Relaxed point defects in TiHg2Te4 (I-4)

Each is one defect in a periodic cell, named by the atoms that it adds and removes. Nearby atoms may have rearranged, and its site needn't be the most stable one. Unless it was free, the lattice is the bulk crystal's, which may come from another functional.

One interstitial Cu atom (CuHg16Te32Ti8, net moment 0.4 μB), relaxed in r2SCAN+rVV10 with the lattice free:
57
Lattice="-12.4164 0.0005 -0.0006 0.0005 -12.4147 -0.0001 18.6244 18.6214 12.1986" pbc="T T T"
Ti -12.413 -6.203 0
Ti -6.21 -6.209 -0.001
Te -7.837 -7.474 1.612
Te -1.651 -7.443 1.631
Te -4.559 -4.969 1.632
Te 1.628 -4.938 1.616
Te -1.563 -1.407 1.564
Te -7.882 -1.256 1.572
Te 1.675 1.255 1.578
Te -4.641 1.407 1.565
Hg -6.287 -3.145 2.883
Hg 0.08 3.151 2.88
Cu -3.101 0.001 3.045
Hg 0.044 -3.178 3.203
Hg -6.249 3.183 3.193
Te -1.844 -4.773 4.521
Te 4.375 -4.729 4.481
Te -4.511 -1.54 4.522
Te 1.865 -1.453 4.466
Te -1.694 1.543 4.521
Te 4.347 1.459 4.464
Te 1.834 4.73 4.482
Te -4.363 4.774 4.521
Ti 3.108 -3.104 6.095
Hg 0.071 -0.052 6.148
Hg 6.137 0.056 6.146
Ti 3.102 3.106 6.095
Ti 9.289 3.095 6.108
Hg 0.012 6.159 6.118
Hg 6.197 6.258 6.117
Ti -3.079 9.322 6.109
Te 1.478 1.846 7.723
Te 7.682 1.814 7.726
Te 4.75 4.381 7.693
Te 10.917 4.353 7.717
Te 1.459 8.036 7.693
Te 7.709 8.061 7.717
Te 4.733 10.571 7.722
Te 10.943 10.602 7.727
Hg 3.104 6.209 9.094
Hg 3.105 12.415 9.143
Hg 9.311 6.205 9.161
Hg 9.311 12.416 9.205
Te 7.45 4.593 10.572
Te 13.705 4.576 10.565
Te 4.922 7.839 10.566
Te 11.171 7.818 10.575
Te 7.484 10.768 10.602
Te 13.676 10.79 10.569
Te 4.949 14.039 10.571
Te 11.141 14.062 10.601
Hg 15.579 9.388 12.14
Hg 15.461 15.442 12.143
Ti 6.203 6.233 12.182
Hg 9.361 9.32 12.177
Hg 9.26 15.507 12.176
Ti 12.425 18.598 12.183
